Relaxed surfaces of PbSrS4 (P4/nbm)

Miller indices refer to the conventional cell with roughly a = 6.1 Å, c = 7.5 Å. A slab's termination, or an adsorbate's site, needn't be the most stable one. Unless it was free, the lattice is the bulk crystal's, which may come from another functional.

A (001) slab (4 Pb, 16 S and 4 Sr atoms), relaxed in r2SCAN+rVV10:
24
Lattice="6.1179 0 0 0 6.1179 0 0 0 30.5822" pbc="T T F"
Pb 3.059 3.059 8.059
S 2.439 0.843 9.661
S 5.275 2.439 9.661
S 0.843 3.679 9.661
S 3.679 5.275 9.661
Sr 0 0 11.259
Sr 3.059 3.059 11.727
S 3.897 0.632 13.36
S 0.632 2.221 13.36
S 5.486 3.897 13.36
S 2.221 5.486 13.36
Pb 0 0 15.194
Pb 3.059 3.059 15.389
S 2.427 0.838 17.222
S 5.28 2.427 17.222
S 0.838 3.691 17.222
S 3.691 5.28 17.222
Sr 0 0 18.855
Sr 3.059 3.059 19.323
S 3.901 0.62 20.921
S 0.62 2.216 20.921
S 5.498 3.901 20.921
S 2.216 5.498 20.921
Pb 0 0 22.523

A (001) slab (6 Pb, 24 S and 6 Sr atoms), relaxed in r2SCAN+rVV10 with the first 14 atoms held:
36
Lattice="6.1179 0 0 0 6.1179 0 0 0 38.1733" pbc="T T F"
Pb 0 0 15.291
Pb 3.059 3.059 15.291
S 2.311 0.748 17.212
S 5.37 2.311 17.212
S 0.748 3.807 17.212
S 3.807 5.37 17.212
Sr 0 0 19.087
Sr 3.059 3.059 19.087
S 3.807 0.748 20.962
S 0.748 2.311 20.962
S 5.37 3.807 20.962
S 2.311 5.37 20.962
Pb 0 0 22.882
Pb 3.059 3.059 22.882
Pb 3.059 3.059 8.06
S 2.424 0.831 9.652
S 5.287 2.424 9.652
S 0.831 3.694 9.652
S 3.694 5.287 9.652
Sr 0 0 11.315
Sr 3.059 3.059 11.678
S 3.866 0.67 13.38
S 0.67 2.252 13.38
S 5.448 3.866 13.38
S 2.252 5.448 13.38
S 2.389 0.807 24.793
S 5.311 2.389 24.793
S 0.807 3.729 24.793
S 3.729 5.311 24.793
Sr 0 0 26.495
Sr 3.059 3.059 26.858
S 3.89 0.635 28.521
S 0.635 2.228 28.521
S 5.483 3.89 28.521
S 2.228 5.483 28.521
Pb 0 0 30.113
